Relaxed structures: Hg0.1875Cd0.8125Se/ZnTe on GaSb(001)

Each layer is strained to the substrate's lattice, and an alloy is one quasirandom cell.

A superlattice of the two layers (Cd20Hg4Se24Te24Zn24), relaxed in r2SCAN:
96
Lattice="8.6394 0 0 0 8.6394 0 0 0 36.6345" pbc="T T T"
Hg 0 0 0.73
Cd 4.32 0 0.776
Cd 0 4.32 0.796
Cd 4.32 4.32 0.772
Se 2.166 0 2.317
Se 6.474 0 2.317
Se 2.166 4.32 2.315
Se 6.474 4.32 2.315
Cd 2.168 2.158 3.849
Cd 6.472 2.158 3.849
Cd 2.168 6.481 3.849
Cd 6.472 6.481 3.849
Se 0 2.16 5.364
Se 4.32 2.16 5.39
Se 0 6.48 5.364
Se 4.32 6.48 5.39
Hg 0 0 6.932
Cd 4.32 0 6.921
Hg 0 4.32 6.93
Cd 4.32 4.32 6.92
Se 2.176 0 8.476
Se 6.463 0 8.476
Se 2.176 4.32 8.474
Se 6.463 4.32 8.474
Cd 2.163 2.16 10.006
Cd 6.476 2.16 10.006
Cd 2.163 6.48 10.006
Cd 6.476 6.48 10.006
Se 0 2.175 11.529
Se 4.32 2.161 11.545
Se 0 6.464 11.529
Se 4.32 6.478 11.545
Hg 0 0 13.079
Cd 4.32 0 13.072
Cd 0 4.32 13.084
Cd 4.32 4.32 13.079
Se 2.176 0 14.629
Se 6.464 0 14.629
Se 2.16 4.32 14.616
Se 6.479 4.32 14.616
Cd 2.159 2.164 16.154
Cd 6.48 2.164 16.154
Cd 2.159 6.475 16.154
Cd 6.48 6.475 16.154
Se 0 2.161 17.701
Se 4.32 2.161 17.702
Se 0 6.479 17.701
Se 4.32 6.478 17.702
Zn 0 0 18.977
Zn 4.32 0 18.978
Zn 0 4.32 18.978
Zn 4.32 4.32 18.98
Te 2.16 0 20.486
Te 6.48 0 20.486
Te 2.159 4.32 20.487
Te 6.48 4.32 20.487
Zn 2.16 2.16 22.001
Zn 6.48 2.16 22.001
Zn 2.16 6.48 22.001
Zn 6.48 6.48 22.001
Te 0 2.16 23.518
Te 4.32 2.16 23.518
Te 0 6.48 23.518
Te 4.32 6.48 23.518
Zn 0 0 25.036
Zn 4.32 0 25.035
Zn 0 4.32 25.036
Zn 4.32 4.32 25.035
Te 2.16 0 26.551
Te 6.48 0 26.551
Te 2.16 4.32 26.552
Te 6.479 4.32 26.552
Zn 2.16 2.16 28.069
Zn 6.48 2.16 28.069
Zn 2.16 6.48 28.069
Zn 6.48 6.48 28.069
Te 0 2.16 29.583
Te 4.32 2.159 29.583
Te 0 6.48 29.583
Te 4.32 6.481 29.583
Zn 0 0 31.1
Zn 4.32 0 31.101
Zn 0 4.32 31.099
Zn 4.32 4.32 31.097
Te 2.159 0 32.615
Te 6.48 0 32.615
Te 2.16 4.32 32.611
Te 6.479 4.32 32.611
Zn 2.164 2.16 34.131
Zn 6.476 2.16 34.131
Zn 2.164 6.48 34.131
Zn 6.476 6.48 34.131
Te 0 2.184 35.623
Te 4.32 2.159 35.633
Te 0 6.455 35.623
Te 4.32 6.481 35.633
